Relaxed surfaces of Ba3Sc2O5Se (P4/mmm)

Miller indices refer to the conventional cell with roughly a = 4.2 Å, c = 11.7 Å. A slab's termination, or an adsorbate's site, needn't be the most stable one. Unless it was free, the lattice is the bulk crystal's, which may come from another functional.

A (001) slab (3 Ba, 5 O, 2 Sc and 1 Se atoms), relaxed in r2SCAN with the first 2 atoms held:
11
Lattice="4.1694 0 0 0 4.1694 0 0 0 25.3635" pbc="T T F"
Se 2.085 2.085 11.694
Ba 0 0 13.504
Sc 2.085 2.085 8.13
O 2.085 0 8.339
O 0 2.085 8.339
Ba 0 0 9.927
O 2.085 0 15.259
O 0 2.085 15.259
Sc 2.085 2.085 15.58
Ba 0 0 17.293
O 2.085 2.085 17.509
